Relaxed structures: Fd-3m TiW(110) [bcc (110)] on Fm-3m Cu(110)

1 cell of TiW(110) on 3 of Cu(110), with [1-10] along [1-1-2]; the film is strained by −2.5% and −2.5% in the plane and +2.8% along its normal. The learned potential PET-MAD placed the film on the substrate, for up to three pairs of terminations. DFT then relaxed up to 6 Å on each side of the interface, with the rest of the substrate held and the rest of the film rigid, and the same atoms of each slab alone.

The interface (30 Cu, 12 Ti and 12 W atoms), relaxed in r2SCAN+rVV10:
54
Lattice="2.5239 3.5694 0 -5.0479 3.5694 0 0 0 38.4" pbc="T T F"
Cu -1.258 1.783 6.904
Cu -3.782 5.352 6.904
Cu -1.258 5.352 6.904
Cu -5.044 3.568 8.039
Cu -2.52 3.568 8.039
Cu 0.004 3.568 8.039
Cu -1.257 1.785 9.336
Cu -3.781 5.354 9.336
Cu -1.257 5.354 9.336
Cu -5.046 3.569 10.571
Cu -2.523 3.569 10.571
Cu 0.001 3.569 10.571
Cu -1.262 1.785 11.809
Cu 1.262 1.785 11.809
Cu -1.262 5.354 11.809
Cu -0.002 0.003 13.065
Cu -2.521 3.566 13.065
Cu 0 3.569 13.062
Cu -1.261 1.784 14.342
Cu -3.787 5.35 14.315
Cu -1.259 5.356 14.314
Cu -2.514 3.579 15.562
Cu 0.002 3.568 15.563
Cu -2.53 7.127 15.563
Cu 1.233 1.759 16.831
Cu -1.228 5.377 16.83
Cu -1.259 1.783 16.897
Cu 0.003 3.569 18.01
Cu -2.505 3.66 18.029
Cu -2.537 7.043 18.03
Ti -3.809 4.998 19.855
Ti -1.232 5.698 19.853
W -1.253 3.052 20.201
W 1.26 4.073 20.203
W -2.54 4.015 22.321
W -2.5 6.679 22.321
Ti 0.03 2.216 22.368
Ti -0.022 4.908 22.368
W -1.261 3.117 24.642
W 1.269 4.007 24.641
Ti -3.771 4.889 24.623
Ti -1.269 5.804 24.623
Ti 0.001 2.227 26.942
W -2.518 4.007 26.942
Ti 0.008 4.899 26.942
W -2.522 6.687 26.94
W -1.249 3.11 29.246
W 1.258 4.016 29.248
Ti -3.787 4.907 29.206
Ti -1.251 5.791 29.205
W -2.522 4.007 31.36
W -2.524 6.687 31.362
Ti 0.015 2.216 31.562
Ti -0.012 4.912 31.559

The strained slab of Fd-3m TiW(110) [bcc (110)] alone (12 Ti and 12 W atoms), relaxed in r2SCAN+rVV10:
24
Lattice="2.5239 3.5694 0 -5.0479 3.5694 0 0 0 25.6" pbc="T T F"
Ti -3.813 4.92 6.969
Ti -1.226 5.769 6.97
W -1.235 3.097 7.214
W 1.243 4.022 7.214
W -2.529 4.013 9.336
W -2.509 6.676 9.336
Ti 0.007 2.22 9.369
Ti 0.003 4.899 9.369
W -1.263 3.118 11.65
W 1.273 4.001 11.65
Ti -3.766 4.887 11.612
Ti -1.272 5.801 11.612
Ti 0.002 2.224 13.948
W -2.518 4.004 13.948
Ti 0.009 4.896 13.948
W -2.522 6.684 13.947
Ti -3.786 4.904 16.213
Ti -1.25 5.788 16.211
W -1.249 3.108 16.253
W 1.258 4.013 16.254
W -2.521 4.004 18.367
W -2.523 6.684 18.369
Ti 0.016 2.213 18.569
Ti -0.011 4.909 18.565
